Relaxed structures from a DFT study of these cases:
- a 2-atom Mg cluster on bare α-Al2O3(0001)
- a single Mg adatom on bare α-Al2O3(0001)
- a 3-atom Mg cluster on bare α-Al2O3(0001)
- a 4-atom Mg cluster on bare α-Al2O3(0001)
- a 5-atom Mg cluster on bare α-Al2O3(0001)
- a 6-atom Mg cluster on bare α-Al2O3(0001)

They can include metastable forms and reference structures, such as a clean host or a free molecule. Learned potentials proposed many of the starting structures, and made any amorphous part.

A slab (Al56Mg3O84), relaxed in rev-vdW-DF2 with the first 35 atoms held:
143
Lattice="12.5758 0 0 -6.2879 10.891 0 0 0 25.3" pbc="T T F"
Al 0.001 0 2
Al 8.085 1.556 2
Al 3.594 3.112 2
Al -0.897 4.668 2
Al 7.187 6.224 2
Al 2.696 7.78 2
Al -1.796 9.336 2
O 11.002 0.59 2.137
O 1.299 1.069 2.137
O 3.871 1.453 2.137
O 6.511 2.146 2.137
O 9.383 2.625 2.137
O -0.621 3.009 2.137
O 2.019 3.702 2.137
O 4.892 4.181 2.137
O 7.464 4.565 2.137
O -2.472 5.258 2.137
O 0.401 5.737 2.137
O 2.972 6.121 2.137
O 5.612 6.814 2.137
O -4.091 7.293 2.137
O -1.519 7.677 2.137
O 1.121 8.369 2.137
O 3.994 8.848 2.137
O 6.565 9.233 2.137
O -3.37 9.925 2.137
O -0.498 10.404 2.137
O 2.074 10.789 2.137
Al 5.39 1.038 3.002
Al 0.899 2.593 3.002
Al 8.984 4.149 3.002
Al 4.492 5.705 3.002
Al 0.001 7.261 3.002
Al -4.49 8.817 3.002
Al 3.594 10.373 3.002
Al 2.697 0.518 3.305
Al 10.781 2.071 3.298
Al 6.285 3.628 3.303
Al 1.797 5.184 3.305
Al -2.691 6.748 3.308
Al 5.394 8.302 3.298
Al 0.894 9.855 3.305
O 4.279 0.066 4.299
O 6.781 0.559 4.292
O 9.582 0.95 4.302
O -0.219 1.626 4.282
O 2.302 2.113 4.294
O 5.101 2.507 4.309
O 7.87 3.175 4.298
O 10.386 3.684 4.306
O 0.624 4.047 4.292
O 3.388 4.733 4.303
O 5.912 5.231 4.314
O 8.705 5.601 4.308
O -1.124 6.269 4.332
O 1.413 6.767 4.327
O 4.196 7.149 4.303
O 6.963 7.833 4.302
O -3.087 8.334 4.306
O -0.286 8.701 4.309
O 2.468 9.406 4.296
O 4.986 9.891 4.278
O -4.772 10.264 4.28
Al 0.005 0.001 5.154
Al 8.053 1.547 5.207
Al 3.579 3.104 5.22
Al -0.861 4.647 5.211
Al 7.212 6.237 5.229
Al 2.686 7.802 5.205
Al -1.795 9.341 5.217
Al 8.981 4.15 5.546
Al 4.498 5.696 5.547
Al 5.382 1.038 5.634
Al 0.917 2.584 5.647
Al -0.012 7.252 5.65
Al -4.473 8.826 5.645
Al 3.572 10.379 5.63
O 11.185 0.48 6.444
O 8.359 0.134 6.506
O 1.108 0.945 6.473
O 3.876 1.674 6.515
O 6.685 2.04 6.508
O 9.216 2.572 6.533
O -0.63 3.229 6.475
O 2.205 3.6 6.489
O 0.198 5.619 6.542
O 5.751 6.698 6.539
O 8.272 7.197 6.519
O -1.531 7.872 6.539
O 1.31 8.239 6.519
O 3.798 8.729 6.463
O 6.559 9.452 6.455
O -3.187 9.837 6.506
O -0.676 10.306 6.528
O 4.721 4.147 6.567
O 7.528 4.749 6.554
O 3.082 6.283 6.647
O -2.394 5.077 6.67
Al 10.814 2.038 7.367
Al 5.387 8.36 7.372
Al 2.658 0.521 7.528
Al 0.91 9.861 7.546
Al 6.295 3.62 7.577
Al 1.769 5.126 7.601
Al -2.723 6.798 7.61
Al 12.563 0 7.741
Al 8.097 1.531 7.834
Al 3.548 3.081 7.845
Al -1.83 9.346 7.827
Al -0.866 4.633 7.874
Al 7.192 6.289 7.879
Al 2.693 7.828 7.851
Al 8.995 4.202 8.273
Al 4.444 5.691 8.275
O -0.398 1.564 8.594
O 2.416 1.985 8.65
O 7.728 3.09 8.645
O 6.039 5.152 8.641
O 5.099 9.785 8.591
O 6.965 0.453 8.713
O 9.659 1.111 8.668
O 5.105 2.689 8.689
O 10.541 3.503 8.744
O 0.624 4.169 8.716
O 3.177 4.614 8.695
O 8.697 5.839 8.714
O -1.293 6.183 8.717
O 1.574 6.678 8.698
O 4.264 7.386 8.725
O 6.777 7.844 8.699
O -2.971 8.274 8.703
O -0.287 8.927 8.692
O 2.323 9.358 8.658
O -4.821 10.476 8.693
O -2.224 10.87 8.706
Al 5.38 1.033 8.898
Al -0.003 7.269 8.914
Al 0.935 2.56 9.369
Al -4.468 8.86 9.386
Al 3.558 10.361 9.411
Mg 10.837 1.981 10.115
Mg 5.419 8.415 10.126
Mg 0.83 0.115 10.853

A slab (Al56Mg3O84), relaxed in PBEsol with the first 35 atoms held:
143
Lattice="12.5758 0 0 -6.2879 10.891 0 0 0 25.3" pbc="T T F"
Al 0.001 0 2
Al 8.085 1.556 2
Al 3.594 3.112 2
Al -0.897 4.668 2
Al 7.187 6.224 2
Al 2.696 7.78 2
Al -1.796 9.336 2
O 11.002 0.59 2.137
O 1.299 1.069 2.137
O 3.871 1.453 2.137
O 6.511 2.146 2.137
O 9.383 2.625 2.137
O -0.621 3.009 2.137
O 2.019 3.702 2.137
O 4.892 4.181 2.137
O 7.464 4.565 2.137
O -2.472 5.258 2.137
O 0.401 5.737 2.137
O 2.972 6.121 2.137
O 5.612 6.814 2.137
O -4.091 7.293 2.137
O -1.519 7.677 2.137
O 1.121 8.369 2.137
O 3.994 8.848 2.137
O 6.565 9.233 2.137
O -3.37 9.925 2.137
O -0.498 10.404 2.137
O 2.074 10.789 2.137
Al 5.39 1.038 3.002
Al 0.899 2.593 3.002
Al 8.984 4.149 3.002
Al 4.492 5.705 3.002
Al 0.001 7.261 3.002
Al -4.49 8.817 3.002
Al 3.594 10.373 3.002
Al 2.698 0.517 3.294
Al 10.772 2.073 3.296
Al 6.296 3.625 3.303
Al 1.796 5.195 3.29
Al -2.694 6.738 3.292
Al 5.386 8.301 3.297
Al 0.903 9.856 3.302
O 4.26 0.065 4.308
O 6.785 0.569 4.301
O 9.6 0.923 4.286
O -0.212 1.614 4.288
O 2.299 2.113 4.287
O 5.103 2.505 4.317
O 7.871 3.174 4.295
O 10.398 3.662 4.285
O 0.613 4.041 4.272
O 3.376 4.713 4.309
O 5.883 5.22 4.297
O 8.691 5.611 4.29
O -1.11 6.301 4.262
O 1.42 6.782 4.295
O 4.198 7.149 4.29
O 6.962 7.83 4.303
O -3.099 8.359 4.282
O -0.272 8.72 4.286
O 2.484 9.402 4.286
O 5.008 9.883 4.297
O -4.79 10.281 4.309
Al 12.551 0.008 5.224
Al 8.099 1.548 5.215
Al 3.584 3.087 5.218
Al -0.899 4.692 5.157
Al 7.183 6.196 5.222
Al 2.698 7.807 5.213
Al -1.773 9.337 5.193
Al 0.892 2.596 5.52
Al 4.486 5.703 5.535
Al -4.499 8.82 5.518
Al 5.411 1.05 5.636
Al 8.983 4.124 5.641
Al 0.012 7.28 5.629
Al 3.584 10.365 5.626
O -2.267 5.15 6.413
O 0.21 5.627 6.426
O -1.536 7.908 6.43
O 8.362 0.092 6.513
O 11.19 0.451 6.495
O 1.115 1.058 6.549
O 3.892 1.686 6.509
O 6.697 2.061 6.536
O 9.211 2.49 6.47
O -0.544 3.184 6.531
O 2.159 3.574 6.507
O 7.487 4.801 6.501
O 3.003 6.285 6.531
O 5.725 6.657 6.536
O 8.301 7.242 6.51
O 1.329 8.24 6.497
O 3.807 8.741 6.498
O 6.625 9.415 6.549
O -0.699 10.303 6.497
O 4.682 4.179 6.631
O -3.277 9.768 6.587
Al 1.736 5.221 7.398
Al -2.65 6.714 7.367
Al 10.745 2.081 7.537
Al 0.9 9.832 7.541
Al 2.713 0.53 7.583
Al 6.394 3.628 7.627
Al 5.35 8.272 7.565
Al 8.105 1.592 7.831
Al -0.932 4.706 7.761
Al -1.737 9.291 7.825
Al 3.617 3.098 7.856
Al 7.241 6.176 7.872
Al 2.63 7.763 7.859
Al 6.25 10.888 7.864
Al 0.867 2.548 8.224
Al 4.516 5.669 8.247
Al -4.502 8.849 8.189
O -1.282 6.264 8.55
O -0.438 1.533 8.648
O -2.039 3.585 8.558
O 0.642 4.242 8.58
O 4.185 7.314 8.634
O 6.813 7.75 8.603
O -2.944 8.189 8.641
O -0.234 8.853 8.623
O -4.769 10.484 8.639
O 6.989 0.445 8.679
O 9.61 1.131 8.684
O 2.455 2.023 8.651
O 5.142 2.685 8.707
O 7.803 3.133 8.707
O 3.151 4.66 8.703
O 6.08 5.104 8.684
O 8.796 5.784 8.66
O 1.495 6.625 8.708
O 2.283 9.29 8.708
O 5.144 9.753 8.685
O -2.173 10.839 8.668
Al 5.413 1.018 8.881
Al 3.577 10.363 8.87
Al 9.109 4.139 9.425
Al -0.065 7.291 9.48
Mg -2.694 6.796 10.133
Mg 1.695 5.048 10.165
Mg -0.946 4.798 11.344

A slab (Al56Mg3O84), relaxed in rev-vdW-DF2 with the first 35 atoms held:
143
Lattice="12.5758 0 0 -6.2879 10.891 0 0 0 25.3" pbc="T T F"
Al 0.001 0 2
Al 8.085 1.556 2
Al 3.594 3.112 2
Al -0.897 4.668 2
Al 7.187 6.224 2
Al 2.696 7.78 2
Al -1.796 9.336 2
O 11.002 0.59 2.137
O 1.299 1.069 2.137
O 3.871 1.453 2.137
O 6.511 2.146 2.137
O 9.383 2.625 2.137
O -0.621 3.009 2.137
O 2.019 3.702 2.137
O 4.892 4.181 2.137
O 7.464 4.565 2.137
O -2.472 5.258 2.137
O 0.401 5.737 2.137
O 2.972 6.121 2.137
O 5.612 6.814 2.137
O -4.091 7.293 2.137
O -1.519 7.677 2.137
O 1.121 8.369 2.137
O 3.994 8.848 2.137
O 6.565 9.233 2.137
O -3.37 9.925 2.137
O -0.498 10.404 2.137
O 2.074 10.789 2.137
Al 5.39 1.038 3.002
Al 0.899 2.593 3.002
Al 8.984 4.149 3.002
Al 4.492 5.705 3.002
Al 0.001 7.261 3.002
Al -4.49 8.817 3.002
Al 3.594 10.373 3.002
Al 2.698 0.517 3.303
Al 10.773 2.073 3.303
Al 6.295 3.626 3.311
Al 1.797 5.195 3.299
Al -2.694 6.739 3.3
Al 5.387 8.301 3.306
Al 0.903 9.856 3.309
O 4.258 0.066 4.316
O 6.785 0.568 4.308
O 9.599 0.925 4.295
O -0.213 1.615 4.298
O 2.3 2.113 4.298
O 5.102 2.507 4.324
O 7.87 3.174 4.303
O 10.397 3.661 4.293
O 0.615 4.043 4.285
O 3.377 4.714 4.32
O 5.886 5.219 4.309
O 8.691 5.612 4.299
O -1.111 6.298 4.272
O 1.42 6.782 4.305
O 4.201 7.15 4.301
O 6.962 7.832 4.314
O -3.097 8.357 4.294
O -0.274 8.72 4.294
O 2.482 9.401 4.295
O 5.008 9.884 4.306
O -4.788 10.282 4.32
Al 12.552 0.009 5.233
Al 8.096 1.547 5.223
Al 3.584 3.089 5.227
Al -0.899 4.688 5.168
Al 7.184 6.199 5.233
Al 2.7 7.804 5.223
Al -1.774 9.339 5.203
Al 0.892 2.596 5.547
Al -4.499 8.82 5.545
Al 4.49 5.702 5.561
Al 0.011 7.281 5.641
Al 3.583 10.366 5.643
Al 5.41 1.05 5.652
Al 8.983 4.123 5.652
O -2.27 5.151 6.431
O 0.21 5.629 6.446
O -1.537 7.905 6.448
O 8.357 0.093 6.526
O 11.188 0.457 6.511
O 3.888 1.685 6.524
O 6.696 2.061 6.546
O 9.212 2.49 6.485
O -0.552 3.187 6.548
O 2.165 3.581 6.527
O 7.488 4.796 6.518
O 3 6.287 6.548
O 8.306 7.236 6.532
O 1.327 8.244 6.514
O 3.811 8.739 6.511
O -0.699 10.304 6.511
O 1.117 1.051 6.566
O 5.734 6.662 6.552
O 6.618 9.416 6.567
O -3.271 9.773 6.605
O 4.691 4.173 6.651
Al 1.737 5.222 7.415
Al -2.647 6.712 7.39
Al 10.741 2.083 7.55
Al 2.716 0.53 7.589
Al 6.392 3.623 7.635
Al 5.352 8.274 7.571
Al 0.898 9.836 7.554
Al 8.101 1.586 7.848
Al -0.936 4.706 7.781
Al -1.735 9.295 7.842
Al 3.622 3.098 7.871
Al 7.25 6.173 7.889
Al 2.63 7.767 7.877
Al 6.245 10.888 7.873
Al 0.867 2.547 8.319
Al 4.522 5.67 8.338
Al -4.499 8.851 8.278
O -2.04 3.585 8.589
O 0.637 4.246 8.614
O -1.277 6.263 8.583
O 6.811 7.743 8.634
O -0.233 8.858 8.643
O 6.979 0.448 8.702
O 9.606 1.125 8.706
O -0.446 1.527 8.677
O 2.464 2.022 8.677
O 5.143 2.678 8.731
O 7.798 3.126 8.724
O 3.153 4.656 8.74
O 6.093 5.101 8.713
O 8.801 5.78 8.694
O 1.5 6.628 8.735
O 4.185 7.32 8.661
O -2.935 8.189 8.679
O 2.288 9.296 8.729
O 5.141 9.757 8.706
O -4.774 10.494 8.666
O -2.168 10.841 8.691
Al 5.409 1.017 8.971
Al 3.58 10.365 8.956
Al 9.097 4.126 9.449
Al -0.057 7.305 9.502
Mg 1.698 5.06 10.214
Mg -2.68 6.782 10.18
Mg -0.962 4.681 11.379

A slab (Al56Mg4O84), relaxed in r2SCAN+rVV10 with the first 35 atoms held:
144
Lattice="12.5758 0 0 -6.2879 10.891 0 0 0 25.3" pbc="T T F"
Al 0.001 0 2
Al 8.085 1.556 2
Al 3.594 3.112 2
Al -0.897 4.668 2
Al 7.187 6.224 2
Al 2.696 7.78 2
Al -1.796 9.336 2
O 11.002 0.59 2.137
O 1.299 1.069 2.137
O 3.871 1.453 2.137
O 6.511 2.146 2.137
O 9.383 2.625 2.137
O -0.621 3.009 2.137
O 2.019 3.702 2.137
O 4.892 4.181 2.137
O 7.464 4.565 2.137
O -2.472 5.258 2.137
O 0.401 5.737 2.137
O 2.972 6.121 2.137
O 5.612 6.814 2.137
O -4.091 7.293 2.137
O -1.519 7.677 2.137
O 1.121 8.369 2.137
O 3.994 8.848 2.137
O 6.565 9.233 2.137
O -3.37 9.925 2.137
O -0.498 10.404 2.137
O 2.074 10.789 2.137
Al 5.39 1.038 3.002
Al 0.899 2.593 3.002
Al 8.984 4.149 3.002
Al 4.492 5.705 3.002
Al 0.001 7.261 3.002
Al -4.49 8.817 3.002
Al 3.594 10.373 3.002
Al 2.704 0.511 3.276
Al 10.77 2.079 3.275
Al 6.295 3.631 3.282
Al 1.8 5.196 3.282
Al -2.697 6.746 3.287
Al 5.388 8.291 3.282
Al 0.899 9.853 3.286
O 4.278 0.068 4.275
O 6.791 0.557 4.271
O 9.603 0.931 4.271
O -0.206 1.612 4.277
O 2.299 2.131 4.285
O 5.112 2.49 4.271
O 7.883 3.179 4.262
O 10.411 3.672 4.295
O 0.604 4.048 4.291
O 3.355 4.714 4.301
O 5.881 5.227 4.279
O 8.702 5.598 4.282
O -1.113 6.3 4.279
O 1.401 6.782 4.287
O 4.195 7.144 4.282
O 6.968 7.845 4.287
O -3.092 8.346 4.281
O -0.284 8.712 4.285
O 2.48 9.392 4.285
O 4.983 9.883 4.266
O -4.783 10.291 4.291
Al 8.086 1.558 5.148
Al 6.252 10.856 5.136
Al 3.636 3.098 5.172
Al -0.905 4.718 5.189
Al 7.184 6.215 5.185
Al 2.692 7.775 5.193
Al -1.787 9.339 5.182
Al 0.897 2.605 5.47
Al 5.42 1.029 5.619
Al 8.979 4.165 5.617
Al 4.48 5.708 5.591
Al 0.001 7.282 5.608
Al -4.486 8.796 5.616
Al 3.567 10.353 5.612
O 11.198 0.474 6.443
O 3.863 1.674 6.436
O 6.719 2.059 6.424
O 9.204 2.52 6.437
O -3.177 9.83 6.439
O 8.363 0.123 6.45
O 1.112 1.082 6.549
O -0.544 3.155 6.536
O 4.67 4.078 6.47
O 7.451 4.771 6.458
O -2.262 5.124 6.486
O 0.209 5.649 6.483
O 2.977 6.32 6.506
O 5.776 6.694 6.487
O 8.302 7.171 6.46
O -1.514 7.888 6.499
O 1.302 8.271 6.495
O 3.826 8.739 6.474
O 6.566 9.48 6.454
O -0.697 10.303 6.483
O 2.087 3.517 6.603
Al 2.748 0.5 7.328
Al 10.731 2.053 7.334
Al 6.306 3.608 7.454
Al 1.777 5.226 7.546
Al -2.72 6.759 7.517
Al 5.408 8.291 7.474
Al 0.904 9.894 7.51
Al 8.074 1.553 7.713
Al 6.273 10.873 7.722
Al 3.643 3.082 7.807
Al -0.937 4.698 7.81
Al 7.22 6.209 7.774
Al 2.707 7.832 7.783
Al -1.802 9.356 7.787
Al 0.908 2.628 8.054
O 5.165 2.625 8.549
O -4.723 10.456 8.537
O 6.945 0.486 8.578
O 9.637 1.115 8.585
O -0.39 1.552 8.632
O 7.719 3.085 8.628
O 10.522 3.519 8.634
O 0.597 4.238 8.608
O 3.206 4.625 8.632
O 6.071 5.097 8.629
O 8.729 5.759 8.612
O 4.229 7.38 8.646
O 6.818 7.771 8.584
O -2.965 8.268 8.614
O 2.333 9.36 8.62
O 4.091 0.029 8.673
O 2.44 1.964 8.653
Al 4.498 5.711 8.741
O -1.303 6.218 8.665
O 1.576 6.709 8.654
O -0.281 8.948 8.653
O 5.181 9.805 8.675
Al -0.004 7.292 8.819
Al -4.505 8.789 9.219
Al 5.455 1.049 9.32
Al 8.986 4.182 9.296
Al 3.57 10.371 9.267
Mg 2.624 0.482 10.019
Mg 10.707 2.05 10.054
Mg 7.236 2.622 10.655
Mg 5.887 10.002 10.691

A slab (Al56Mg4O84), relaxed in r2SCAN+rVV10 with the first 35 atoms held:
144
Lattice="12.5758 0 0 -6.2879 10.891 0 0 0 25.3" pbc="T T F"
Al 0.001 0 2
Al 8.085 1.556 2
Al 3.594 3.112 2
Al -0.897 4.668 2
Al 7.187 6.224 2
Al 2.696 7.78 2
Al -1.796 9.336 2
O 11.002 0.59 2.137
O 1.299 1.069 2.137
O 3.871 1.453 2.137
O 6.511 2.146 2.137
O 9.383 2.625 2.137
O -0.621 3.009 2.137
O 2.019 3.702 2.137
O 4.892 4.181 2.137
O 7.464 4.565 2.137
O -2.472 5.258 2.137
O 0.401 5.737 2.137
O 2.972 6.121 2.137
O 5.612 6.814 2.137
O -4.091 7.293 2.137
O -1.519 7.677 2.137
O 1.121 8.369 2.137
O 3.994 8.848 2.137
O 6.565 9.233 2.137
O -3.37 9.925 2.137
O -0.498 10.404 2.137
O 2.074 10.789 2.137
Al 5.39 1.038 3.002
Al 0.899 2.593 3.002
Al 8.984 4.149 3.002
Al 4.492 5.705 3.002
Al 0.001 7.261 3.002
Al -4.49 8.817 3.002
Al 3.594 10.373 3.002
Al 2.701 0.523 3.275
Al 10.776 2.082 3.28
Al 6.292 3.624 3.277
Al 1.791 5.189 3.287
Al -2.688 6.733 3.286
Al 5.384 8.301 3.281
Al 0.902 9.853 3.285
O 4.261 0.042 4.293
O 6.782 0.552 4.265
O 9.604 0.926 4.268
O -0.219 1.633 4.264
O 2.291 2.107 4.268
O 5.089 2.494 4.272
O 7.871 3.184 4.263
O 10.383 3.682 4.274
O 0.612 4.049 4.282
O 3.38 4.73 4.273
O 5.888 5.241 4.282
O 8.696 5.622 4.291
O -1.1 6.289 4.277
O 1.425 6.78 4.305
O 4.206 7.155 4.293
O 6.953 7.828 4.314
O -3.098 8.342 4.289
O -0.272 8.703 4.278
O 2.492 9.396 4.283
O 5.015 9.886 4.293
O -4.796 10.255 4.283
Al -0.016 0.045 5.135
Al 8.093 1.554 5.144
Al 3.57 3.101 5.163
Al -0.901 4.675 5.191
Al 7.191 6.2 5.205
Al 2.705 7.803 5.211
Al -1.761 9.302 5.188
Al 4.475 5.704 5.513
Al -4.503 8.806 5.505
Al 5.395 1.014 5.602
Al 0.888 2.624 5.614
Al 9.008 4.152 5.621
Al 0.022 7.243 5.614
Al 3.583 10.37 5.631
O 8.35 0.116 6.448
O 1.105 0.957 6.434
O 3.873 1.675 6.438
O 6.7 2.042 6.387
O 9.194 2.507 6.438
O 7.462 4.809 6.445
O 11.201 0.477 6.458
O -0.632 3.213 6.461
O 2.217 3.575 6.459
O 4.719 4.122 6.476
O -2.276 5.161 6.466
O 0.235 5.619 6.495
O 8.268 7.259 6.541
O -1.5 7.88 6.476
O 1.32 8.253 6.495
O 3.828 8.752 6.488
O -3.28 9.787 6.528
O -0.722 10.284 6.475
O 3.05 6.285 6.559
O 5.689 6.618 6.611
O 6.644 9.396 6.597
Al 2.702 0.564 7.342
Al 6.316 3.593 7.301
Al 10.745 2.095 7.456
Al 1.78 5.133 7.542
Al -2.665 6.703 7.536
Al 0.911 9.891 7.514
Al 5.344 8.336 7.615
Al -0.014 0.049 7.698
Al 8.051 1.558 7.707
Al 3.601 3.085 7.767
Al -0.896 4.623 7.786
Al 2.679 7.831 7.824
Al -1.768 9.351 7.8
Al 7.201 6.178 7.867
Al 4.475 5.752 8.199
Al -4.506 8.798 8.156
O 5.176 2.641 8.537
O 7.68 3.146 8.526
O 4.074 0.025 8.632
O 6.902 0.489 8.556
O 9.552 1.148 8.633
O -0.392 1.532 8.64
O 2.438 1.984 8.606
O 10.51 3.541 8.587
O 0.626 4.172 8.639
O 3.235 4.62 8.592
O 8.732 5.738 8.618
O 1.568 6.666 8.637
O 6.787 7.753 8.629
O -2.931 8.239 8.582
O 2.318 9.367 8.633
O -4.753 10.483 8.645
O 6.02 5.054 8.685
O -1.275 6.167 8.653
O 4.195 7.385 8.662
O -0.263 8.919 8.653
O 5.165 9.9 8.706
Al 0.003 7.256 8.839
Al 5.428 1.01 9.346
Al 0.894 2.59 9.28
Al 9.015 4.147 9.276
Al 3.547 10.391 9.287
Mg 6.296 3.494 10.012
Mg 2.72 0.591 10.082
Mg 12.152 0.393 10.455
Mg 9.428 1.854 10.674

A slab (Al56Mg4O84), relaxed in r2SCAN+rVV10 with the first 35 atoms held:
144
Lattice="12.5758 0 0 -6.2879 10.891 0 0 0 25.3" pbc="T T F"
Al 0.001 0 2
Al 8.085 1.556 2
Al 3.594 3.112 2
Al -0.897 4.668 2
Al 7.187 6.224 2
Al 2.696 7.78 2
Al -1.796 9.336 2
O 11.002 0.59 2.137
O 1.299 1.069 2.137
O 3.871 1.453 2.137
O 6.511 2.146 2.137
O 9.383 2.625 2.137
O -0.621 3.009 2.137
O 2.019 3.702 2.137
O 4.892 4.181 2.137
O 7.464 4.565 2.137
O -2.472 5.258 2.137
O 0.401 5.737 2.137
O 2.972 6.121 2.137
O 5.612 6.814 2.137
O -4.091 7.293 2.137
O -1.519 7.677 2.137
O 1.121 8.369 2.137
O 3.994 8.848 2.137
O 6.565 9.233 2.137
O -3.37 9.925 2.137
O -0.498 10.404 2.137
O 2.074 10.789 2.137
Al 5.39 1.038 3.002
Al 0.899 2.593 3.002
Al 8.984 4.149 3.002
Al 4.492 5.705 3.002
Al 0.001 7.261 3.002
Al -4.49 8.817 3.002
Al 3.594 10.373 3.002
Al 2.693 0.515 3.285
Al 10.784 2.068 3.287
Al 6.285 3.633 3.277
Al 1.799 5.182 3.277
Al -2.697 6.75 3.285
Al 5.397 8.301 3.288
Al 0.897 9.856 3.285
O 4.282 0.065 4.273
O 6.789 0.55 4.278
O 9.583 0.949 4.314
O -0.223 1.618 4.283
O 2.295 2.116 4.261
O 5.111 2.491 4.263
O 7.882 3.164 4.283
O 10.38 3.667 4.286
O 0.606 4.055 4.282
O 3.379 4.741 4.26
O 5.911 5.231 4.286
O 8.695 5.593 4.272
O -1.119 6.267 4.295
O 1.398 6.8 4.285
O 4.216 7.162 4.279
O 6.974 7.848 4.271
O -3.07 8.334 4.291
O -0.29 8.705 4.287
O 2.459 9.396 4.311
O 4.976 9.903 4.289
O -4.778 10.263 4.277
Al 3.594 3.113 5.125
Al 8.053 1.536 5.188
Al -0.901 4.637 5.202
Al 7.197 6.257 5.184
Al 2.725 7.778 5.18
Al -1.794 9.354 5.197
Al 6.288 10.879 5.189
Al 8.983 4.151 5.502
Al -0.015 7.262 5.508
Al 5.384 1.026 5.611
Al 0.891 2.575 5.606
Al 4.513 5.726 5.604
Al -4.491 8.815 5.638
Al 3.592 10.388 5.626
O 1.12 0.95 6.441
O 3.869 1.676 6.433
O 6.704 2.045 6.437
O 2.214 3.593 6.414
O 4.699 4.079 6.413
O 2.965 6.353 6.428
O 8.302 7.172 6.446
O 8.356 0.136 6.512
O 11.176 0.5 6.513
O -0.593 3.242 6.479
O 7.508 4.73 6.493
O -2.358 5.095 6.528
O 0.225 5.673 6.491
O 5.817 6.693 6.475
O -1.451 7.842 6.535
O 3.776 8.75 6.493
O 6.558 9.448 6.475
O -3.16 9.827 6.451
O -0.696 10.311 6.48
O 9.187 2.647 6.62
O 1.188 8.189 6.62
Al 6.247 3.625 7.306
Al 1.845 5.163 7.303
Al 2.693 0.528 7.368
Al 5.423 8.285 7.532
Al 10.863 2.064 7.581
Al -2.729 6.766 7.558
Al 0.839 9.918 7.575
Al 3.59 3.109 7.696
Al 8.051 1.549 7.824
Al -0.858 4.64 7.827
Al 7.178 6.26 7.793
Al 2.734 7.77 7.806
Al -1.841 9.382 7.824
Al -6.239 10.885 7.789
Al 9.038 4.119 8.148
Al -0.005 7.331 8.169
O 5.144 2.7 8.541
O 3.209 4.687 8.536
O 2.47 1.993 8.568
O -1.989 3.55 8.643
O 0.704 4.215 8.619
O 6.026 5.093 8.615
O 8.694 5.751 8.588
O -1.246 6.208 8.574
O 4.236 7.304 8.614
O 6.815 7.766 8.639
O -2.987 8.254 8.579
O -0.309 8.951 8.641
O 2.297 9.314 8.643
O 5.18 9.79 8.643
O -4.696 10.436 8.599
O 4.084 0.041 8.675
O 6.879 0.514 8.666
O 9.602 1.136 8.658
O -0.29 1.543 8.656
O 7.663 3.134 8.656
O 1.55 6.632 8.653
Al 3.606 10.372 8.836
Al 5.357 1.092 9.312
Al 0.967 2.578 9.297
Al 4.497 5.716 9.295
Al -4.497 8.762 9.31
Mg 6.284 3.661 10.019
Mg 1.799 5.162 10.017
Mg 2.681 0.211 10.237
Mg 3.52 2.982 11.136
